Relaxed structures: amorphous As13Se48Te39

A learned potential made each cell by melting and quenching, and DFT then relaxed it at 0 K.

A cell of the glass, with its volume free (As12Se47Te38), relaxed in r2SCAN+rVV10:
97
Lattice="14.7196 0 0 0 14.7196 0 0 0 14.7196" pbc="T T T"
Te 2.961 2.992 0.295
Se 10.008 11.622 0.355
Se 14.475 0.892 0.49
Se 2.659 5.397 0.922
Te 4.43 9 0.935
Te 11.368 9.484 0.977
As 6.764 11.44 1.037
Te 10.585 5.205 1.402
Te 5.787 2.951 1.491
Se 7.41 13.709 1.608
Se 4.389 11.439 1.706
As 12.712 1.869 1.844
Se 14.395 7.587 2.134
Se 1.13 14.567 2.053
Se 7.471 6.64 2.301
Se 11.511 14.476 2.453
Se 8.237 2.639 2.615
Te 14.595 4.899 2.836
Se 7.688 10.223 2.904
As 6.044 8.427 3.067
Te 13.449 12.496 3.062
Te 4.813 0.878 3.225
Te 2.193 1.864 3.352
Te 11.554 10.554 3.496
Se 1.009 10.827 3.472
Te 4.062 5.04 3.554
As 1.341 8.343 3.611
Se 13.877 2.358 3.821
Se 12.557 5.942 4.084
As 10.487 0.574 4.537
Se 8.814 13.597 4.558
Se 9.286 6.734 4.808
Te 4.475 10.879 4.966
Te 8.235 3.109 5.103
Se 11.487 4.173 5.239
Se 0.335 7.881 5.742
Se 1.452 13.517 5.698
Te 5.881 4.498 5.756
As 7.547 8.061 5.767
Te 4.024 13.703 5.794
As 1.321 11.13 5.899
Te 2.853 5.162 6.182
Se 12.108 14.598 6.192
Se 8.84 10.079 6.267
Te 7.405 0.421 6.395
Se 13.612 11.326 6.474
Se 2.47 7.642 6.709
Te 3.413 1.712 6.946
Te 9.967 5.605 7.047
Te 5.014 10.263 7.641
Te 12.107 2.018 7.69
Te 7.161 12.572 7.748
Se 7.762 7.025 7.965
Se 1.493 1.157 8.538
Te 6.028 2.072 8.56
Se 11.573 8.74 8.623
As 9.247 9.501 8.576
Se 0.411 5.021 8.86
Se 3.242 11.348 8.909
Te 14.017 11.98 8.896
Se 10.028 11.817 9.146
Se 8.56 2.598 9.527
Te 0.791 9.471 9.661
Te 2.177 6.724 9.787
Se 12.565 0.834 9.907
Te 12.852 5.157 9.982
Te 6.111 13.766 9.966
As 11.942 10.646 10.085
As 2.81 0.892 10.53
Te 8.941 5.73 10.536
As 10.517 0.009 10.952
Se 2.795 3.246 11.014
Te 6.792 11.229 11.081
Se 13.859 8.442 11.415
Te 6.438 5.175 11.703
Te 1.148 12.653 11.76
Te 7.744 2.038 11.881
Se 13.003 3.554 11.944
Te 9.648 8.132 11.882
Se 0.927 0.477 11.956
Te 4.616 7.454 12.225
Se 11.924 13.152 12.158
Se 2.309 6.208 12.298
Se 4.798 11.283 12.675
Se 10.082 1.551 12.787
Se 4.36 3.093 12.771
Se 10.035 11.79 12.769
Te 4.679 13.791 13.228
Te 7.461 8.564 13.475
Te 0.296 8.554 13.656
Se 13.858 4.675 13.83
Se 7.054 14.23 13.99
Se 1.495 11.979 14.184
Se 8.823 4.739 14.314
Se 12.262 6.272 14.512
Se 14.175 10.777 14.641
As 6.934 6.154 14.692

A cell of the glass, with its volume free (As14Se49Te40), relaxed in r2SCAN+rVV10:
103
Lattice="14.8378 0 0 0 14.8378 0 0 0 14.8378" pbc="T T T"
Te 0.295 1.2 0.111
Se 6.566 10.925 0.077
Se 14.18 7.785 0.471
Te 2.598 7.049 0.577
Te 3.343 9.765 0.647
Se 8.3 2.03 0.699
As 9.535 5.151 0.817
Se 9.879 7.569 0.839
As 8.832 11.574 0.841
Te 10.444 0.451 1.125
Se 13.319 5.753 1.217
Te 4.612 2.461 1.267
Te 1.87 12.929 1.54
Te 12.751 9.803 2.038
Se 5.699 13.418 1.997
Te 12.923 13.577 1.971
Se 2.594 4.18 2.088
Se 11.632 2.624 2.549
Se 7.81 5.087 2.53
Te 0.642 2.472 2.571
Se 4.755 7.028 2.626
Se 7.876 12.905 2.66
As 10.944 8.071 2.911
As 8.05 2.702 3
Te 11.157 11.847 3.242
Se 12.527 6.303 3.34
Se 5.777 2.065 3.527
Te 1.969 9.07 3.544
Te 2.658 0.113 3.933
Se 5.388 8.897 3.918
Te 7.906 9.207 3.931
Te 0.89 11.635 3.858
Te 13.343 0.699 4.119
Te 1.378 5.854 4.088
Te 10.763 3.481 4.805
Te 3.833 12.534 5.002
Se 0.236 8.073 5.28
As 8.787 7.194 5.429
Se 0.62 14.552 5.511
Te 9.864 0.052 5.583
Se 6.248 13.21 5.742
Te 1.121 4.005 6.188
Te 12.98 2.978 6.293
Se 13.113 11.082 6.381
Te 3.803 3.034 6.474
Se 9.583 12.51 6.543
Te 7.695 1.437 6.568
Se 10.38 8.639 6.559
Se 3.537 7.154 6.723
Se 6.969 6.433 6.83
Se 12.047 7.016 6.953
Se 5.791 10.082 6.978
Te 0.623 11.157 7.267
Se 9.143 3.189 7.805
Te 1.414 8.099 7.858
As 5.45 7.953 8.033
As 6.181 13.544 8.144
Se 3.912 14.371 8.14
Te 0.639 1.418 8.224
Te 11.482 12.171 8.239
Se 13.406 14.562 8.292
Se 4.408 3.369 8.87
As 5.794 11.215 9.091
As 7.608 4.081 9.429
Se 8.185 10.82 9.421
As 12.097 6.97 9.458
Se 14.028 5.481 9.599
Se 13.331 9.046 9.623
Se 3.119 8.602 9.932
Te 14.592 12.936 9.862
Te 8.674 7.68 9.95
Se 9.457 13.916 9.974
Te 3.882 1.135 10.185
As 12.979 3.392 10.266
Se 9.504 5.211 10.345
Se 0.312 2.397 10.597
Se 2.91 12.285 10.875
Se 7.345 2.18 10.977
Te 10.966 0.551 11.306
Se 6.382 13.509 11.389
Te 3.189 5.442 11.508
As 8.372 12.076 11.519
Te 1.958 10.034 11.65
As 13.35 9.12 12.077
Se 14.042 14.246 12.112
Se 9.246 2.257 12.299
Se 5.136 7.193 12.458
Se 12.044 7.166 12.464
Te 9.617 8.361 12.473
As 4.64 12.282 12.573
Se 12.508 3.499 12.709
Te 6.937 9.787 12.661
Te 11.524 10.971 12.671
Te 3.592 3.109 12.794
Te 1.098 6.636 13.012
Se 13.547 12.439 13.528
Se 14.638 3.486 13.717
Se 8.171 5.17 13.676
Se 3.746 14.27 13.687
Se 9.502 13.425 14.245
Te 5.942 6.175 14.619
Te 6.027 0.161 14.733
Se 1.197 10.941 14.7

A cell of the glass, with its volume free (As12Se47Te38), relaxed in r2SCAN+rVV10:
97
Lattice="14.5633 0 0 0 14.5633 0 0 0 14.5633" pbc="T T T"
Se 3.334 7.051 0.108
Se 10.839 8.355 0.165
Se 2.098 12.08 0.327
Te 14.394 5.365 0.597
Te 7.081 8.553 0.614
Se 14.5 13.044 0.559
Te 5.363 10.795 0.881
Se 5.416 2.109 1.134
Te 11.687 14.477 1.059
Te 13.006 11.214 1.759
Te 9.185 1.147 2.068
Se 1.6 1.441 2.124
Te 14.125 2.939 2.096
As 4.344 7.783 2.209
Te 3.499 13.168 2.183
Te 9.384 12.263 2.287
Te 10.999 4.353 2.533
Te 0.619 9.395 2.509
Se 6.559 0.852 2.715
Te 8.473 5.453 2.706
Te 10.892 8.59 2.701
Te 13.019 6.358 2.83
Se 5.359 5.736 2.959
Se 8.585 9.901 3.04
As 3.098 2.777 3.531
Te 2.127 7.062 3.684
Se 10.023 0.337 4.516
As 12.195 1.416 4.469
Se 3.879 0.869 4.732
Se 6.231 11.056 4.936
Se 13.297 13.848 4.944
Te 0.549 10.743 5.028
Se 7.648 12.965 4.995
Se 1.552 3.795 5.25
Se 8.276 5.764 5.345
Te 4.222 6.221 5.517
Se 2.944 10.04 5.76
As 4.199 12.113 5.771
As 11.933 4.683 5.891
Te 5.904 1.87 5.964
Se 5.538 8.256 6.029
Te 9.686 8.504 6.024
Se 10.759 10.881 6.01
Se 0.692 14.473 6.041
Se 9.604 4.101 6.298
Te 14.045 8.141 6.425
Se 12.49 2.458 6.647
As 8.881 12.026 6.937
Se 1.813 2.638 7.247
Se 10.444 13.781 7.584
Se 2.427 6.266 7.94
Te 12.935 5.964 8.064
Te 8.96 1.181 8.159
Se 4.601 11.984 8.163
Se 5.136 1.319 8.307
As 6.305 13.718 8.317
Se 14.366 13.814 8.281
Te 6.763 6.558 8.403
Se 0.552 9.575 8.457
Te 3.508 4.043 8.601
Te 10.488 7.626 8.671
Te 7.916 9.076 9.221
As 1.904 13.895 9.541
Te 11.885 10.642 9.622
Se 14.229 2.527 9.804
Te 3.851 7.685 9.845
Se 2.134 11.563 10.169
Te 9.649 3.845 10.261
Se 7.248 4.832 10.296
Se 12.028 1.862 10.449
Se 14.165 8.938 10.475
Se 9.586 11.418 10.508
Se 13.036 12.705 10.739
Se 6.604 13.381 10.664
Te 8.226 0.957 10.847
Se 0.118 4.365 11.144
Se 11.41 7.262 11.552
Te 1.708 7.44 11.642
Se 1.071 14.303 11.792
Se 4.935 9.307 11.926
As 0.465 11.961 11.914
Se 4.681 1.834 12.022
Te 8.431 9.477 11.968
Te 10.657 5.196 12.685
Te 6.55 7.175 12.736
Te 3.721 3.988 12.924
Te 12.27 1.767 13.054
Se 1.222 3.432 13.066
As 10.448 14.397 13.28
As 2.995 9.079 13.366
Se 8.439 1.027 13.881
Se 8.402 5.437 13.882
As 12.67 9.778 13.981
Te 4.205 0.295 14.181
Se 14.499 8.337 14.23
Te 6.801 13 14.206
Se 9.158 11.752 14.334

A cell of the glass, with its volume free (As14Se49Te40), relaxed in r2SCAN+rVV10:
103
Lattice="14.9738 0 0 0 14.9738 0 0 0 14.9738" pbc="T T T"
As 10.076 11.426 0.05
Te 2.882 2.486 0.599
Se 12.864 5.648 0.575
Te 6.52 3.412 0.751
As 0.252 5.935 0.831
As 10.865 13.643 0.914
As 14.349 0.563 1.129
Te 4.756 7.832 1.073
Se 6.679 11.24 1.153
Se 12.438 1.998 1.485
Te 7.755 8.926 1.542
Te 2.934 13.129 1.819
Se 10.198 9.935 1.898
Te 14.174 12.269 2.014
Te 4.641 0.204 2.342
Se 6.754 5.436 2.303
Te 14.342 9.588 2.356
Se 2.826 4.252 2.492
Se 7.939 2.049 2.728
Se 10.383 6.828 2.65
Se 0.358 0.994 3.243
Se 0.239 6.703 3.177
Te 3.477 9.425 3.179
Se 10.359 4.564 3.255
Te 7.02 14.294 3.72
As 8.024 4.198 3.986
Se 14.38 4.551 3.987
Se 10.142 12.114 4.002
Te 1.058 13.432 3.976
Te 6.051 11.708 4.423
Se 11.334 0.849 4.797
Te 2.577 3.235 4.8
Te 3.349 7.234 4.858
Te 10.15 8.117 4.867
Te 13.11 9.056 4.863
Se 7.668 7.054 5.114
Se 1.926 10.942 5.14
Se 5.099 2.939 5.286
Te 12.35 11.582 5.644
Te 9.787 13.93 5.743
Te 12.728 5.152 5.799
Se 3.183 14.444 5.839
Te 5.766 0.642 6.215
As 3.615 12.08 6.447
Te 8.396 2.075 6.461
Se 12.83 1.076 6.578
Te 7.39 11.645 6.845
Te 4.834 8.291 6.994
Te 0.101 4.741 7.485
As 7.97 6.874 7.49
Se 14.358 11.241 7.595
Se 6.211 5.235 8.023
Se 10.025 5.682 8.017
Se 12.882 8.064 8.169
Te 9.482 9.405 8.216
Se 6.144 13.223 8.416
As 11.595 2.063 8.452
Se 2.381 11.527 8.502
Te 3.054 4.425 8.638
Te 2.611 7.592 8.606
Se 3.327 1.67 8.796
Te 7.423 3.13 8.793
Te 13.921 13.912 8.789
Se 9.865 0.435 9.153
As 10.876 7.478 9.402
As 13.225 10.121 9.413
Se 10.99 11.162 9.353
Se 13.457 1.466 9.788
Se 14.211 4.788 9.869
Te 5.937 9.747 10.083
Te 4.282 12.024 10.153
Se 2.09 14.532 10.365
Se 14.967 6.909 10.726
Se 3.582 4.601 11.081
Te 3.861 8.138 11.099
Se 13.828 12.91 11.102
As 3.208 1.64 11.176
Se 7.861 6.745 11.275
Se 5.507 0.858 11.448
Te 10.402 3.525 11.356
Te 10.94 14.447 11.359
Se 2.289 10.732 11.726
Te 6.719 4.524 11.897
Te 9.323 9.688 12.187
Se 11.551 5.547 12.333
Te 1.217 13.077 12.326
Te 1.618 6.336 12.68
Se 11.793 9.38 12.658
Te 8.596 13.847 12.66
Se 8.657 3.337 13.227
Se 8.017 7.889 13.471
As 13.2 4.301 13.614
Te 5.306 0.219 13.916
Se 5.393 5.279 13.924
As 5.929 10.912 13.869
Se 4.313 12.829 13.856
Se 12.35 13.483 13.959
Se 11.815 2.314 14.217
Se 3.943 9.512 14.272
As 12.371 11.006 14.402
Se 0.617 7.956 14.541
Se 0.576 2.14 14.608
Se 9.053 14.957 14.922

A cell of the glass, with its volume free (As12Se47Te38), relaxed in r2SCAN+rVV10:
97
Lattice="14.552 0 0 0 14.552 0 0 0 14.552" pbc="T T T"
Se 0.684 14.255 0.176
Se 13.549 2.703 0.253
Te 11.106 10.236 0.508
Se 5.21 0.843 0.591
Se 0.286 11.978 0.573
Se 9.762 1.583 0.651
As 2.768 3.852 0.681
As 12.995 0.402 0.832
Se 0.407 8.808 0.819
Te 10.646 4.106 0.975
As 4.2 13.213 1.132
Te 9.034 8.677 1.348
Se 12.149 6.809 1.6
Se 6.311 12.173 1.83
Se 14.331 5.844 1.904
Se 10.688 12.355 1.865
Se 4.836 4.056 1.975
Se 8.554 5.096 2.092
Se 5.842 7.904 2.305
Te 2.37 9.699 2.264
Te 8.043 1.324 2.458
Te 13.896 3.473 2.809
Te 4.102 6.239 3.089
Se 13.232 0.494 3.228
Se 3.075 13.435 3.25
Te 14.139 12.44 3.548
Te 11.123 7.481 3.938
Se 0.078 9.722 3.854
Se 11.679 11.724 3.9
As 9.904 5.024 4.084
Se 9.272 14.297 4.064
Te 2.743 2.697 4.17
Te 6.483 12.595 4.316
Te 4.829 0.818 4.453
Te 4.116 11.275 5.059
Te 7.946 9.642 5.203
As 14.505 6.762 5.272
Te 6.659 3.01 5.391
Se 14.34 4.416 5.549
Se 8.251 5.571 5.74
Te 11.488 2.535 5.98
Se 2.184 7.376 5.994
Te 0.976 1.696 6.116
Te 9.412 0.903 6.385
Se 2.054 13.874 6.412
Te 1.132 9.839 6.466
Te 4.57 4.291 6.643
Te 9.44 7.818 6.679
Te 5.666 9.442 6.813
Te 11.622 10.033 7.073
Se 11.663 5.77 7.516
Se 9.817 11.951 7.65
Te 13.455 7.66 7.664
Te 0.218 12.597 7.76
Se 5.878 13.311 8.482
Se 1.761 4.365 8.635
Se 12.853 0.439 8.713
Te 6.104 5.418 8.772
Se 4.012 1.566 9.049
Se 3.345 8.035 9.03
As 1.607 1.97 9.076
Se 11.181 2.153 9.122
Te 2.073 10.377 9.165
As 3.62 13.748 9.221
Te 6.194 10.967 9.373
Te 7.54 3.201 9.518
Se 12.625 10.681 9.515
As 10.84 5.331 9.762
As 10.856 12.368 9.759
Se 13.158 5.063 10.52
Se 10.083 7.416 10.623
As 14.113 0.057 10.784
Se 1.87 5.182 10.821
Te 4.772 8.257 11.118
Se 0.656 2.128 11.379
Se 9.699 10.947 11.384
Se 5.976 2.5 11.466
Te 4.333 5.449 11.692
Se 3.83 13.486 11.722
Te 10.757 2.031 11.779
Te 8.066 14.483 11.953
Se 13.096 11.463 12.109
Te 6.054 12.44 12.241
Se 12.204 14.544 12.257
Se 13.333 8.372 12.477
Te 1.016 11.293 12.472
Te 9.86 5.981 12.814
Te 13.054 5.842 12.893
As 1.151 8.644 13.099
Se 9.388 12.598 13.063
Se 7.182 5.633 13.271
Se 7.198 3.27 13.369
Te 3.445 1.833 13.588
Se 7.435 9.099 13.826
Se 2.787 5.798 13.855
As 5.28 8.205 14.514
Se 3.804 10.134 14.508

A cell of the glass, with its volume free (As14Se49Te40), relaxed in r2SCAN+rVV10:
103
Lattice="14.9313 0 0 0 14.9313 0 0 0 14.9313" pbc="T T T"
Se 5.264 6.61 0.035
Te 0.525 9.711 0.013
Te 0.159 14.599 0.089
Se 12.014 2.006 0.228
Te 9.499 2.109 0.341
Te 4.812 2.496 0.292
As 10.348 6.372 0.58
Se 4.234 10.091 0.758
Te 12.511 14.538 1.046
Te 13.759 6.781 1.135
As 7.949 11.379 1.09
Te 6.81 13.805 1.359
Se 10.004 8.647 1.538
Te 1.102 1.769 1.62
Se 7.752 5.577 1.931
Te 4.257 13.057 1.89
Se 2.089 5.79 1.993
Se 1.009 11.151 2.124
As 4.513 5.541 2.162
Te 12.288 9.601 2.17
As 2.765 9.49 2.637
Te 12.933 4.528 2.665
Se 9.193 2.6 2.863
Se 11.196 11.912 2.868
As 7.284 7.587 3.08
Se 4.912 7.346 3.672
Te 10.128 0.416 3.821
Se 1.084 0.487 3.867
As 0.794 6.558 3.961
Te 12.804 0.982 4.181
Te 10.923 5.652 4.299
As 3.413 0.81 4.357
Se 3.623 10.736 4.491
Se 3.343 3.225 4.604
Se 5.684 3.436 4.588
Se 14.914 4.439 4.9
Se 8.512 10.642 4.981
Se 8.079 6.81 5.264
Te 10.837 11.638 5.376
Se 0.214 12.279 5.481
Te 7.408 14.517 5.526
Se 2.235 7.041 5.759
Te 1.497 10.002 5.817
Se 12.304 8.043 6.025
As 8.595 8.8 6.523
Te 5.163 13.292 6.549
As 12.271 5.664 6.601
Se 3.398 0.213 6.729
Te 12.543 1.976 6.847
As 6.103 2.474 6.797
Se 8.207 3.632 6.773
Se 6.353 9.673 7.025
Te 1.523 4.578 7.078
Se 5.052 7.699 7.25
Te 0.28 1.924 7.603
Se 13.935 8.954 7.594
Te 0.137 13.426 7.721
Te 9.248 14.58 7.678
Se 4.885 4.167 8.221
Se 12.747 12.564 8.432
Te 10.499 5.617 8.536
Se 9.866 11.144 8.52
Se 0.043 5.956 8.774
As 6.705 5.722 8.912
Te 9.159 2.727 9.03
Te 7.206 0.583 9.417
Te 3.612 7.695 9.373
As 10.676 8.968 9.354
As 13.803 10.606 9.414
Te 7.505 11.294 9.618
Te 2.913 11.91 9.823
Se 2.917 1.627 9.887
Te 13.288 2.924 10.052
Se 7.683 4.321 10.714
Te 11.357 14.451 10.687
Te 5.317 2.737 10.771
Se 0.624 4.981 10.833
Se 5.502 6.64 10.797
Se 8.796 8.486 10.788
Se 13.681 0.573 11.018
Se 12.18 9.872 11.041
Se 4.848 11.056 11.288
Se 8.47 12.698 11.572
Se 10.005 6.598 11.801
Se 2.128 6.691 11.843
Te 0.186 8.405 11.816
Te 9.996 1.717 11.943
Te 1.787 1.004 12.036
Se 11.798 3.51 12.13
Te 1.628 11.028 12.232
Se 14.385 12.269 12.186
Te 5.413 13.438 12.562
As 9.238 10.855 12.965
Te 6.38 1.456 13.141
Se 1.305 3.103 13.445
Se 8.698 6.322 13.763
Se 3.426 4.151 13.938
Se 12.256 6.733 13.98
Se 7.173 10.204 14.051
Te 3.228 13.632 14.161
Se 3.618 8.161 14.389
Te 13.019 10.936 14.58
Se 9.826 12.361 14.832
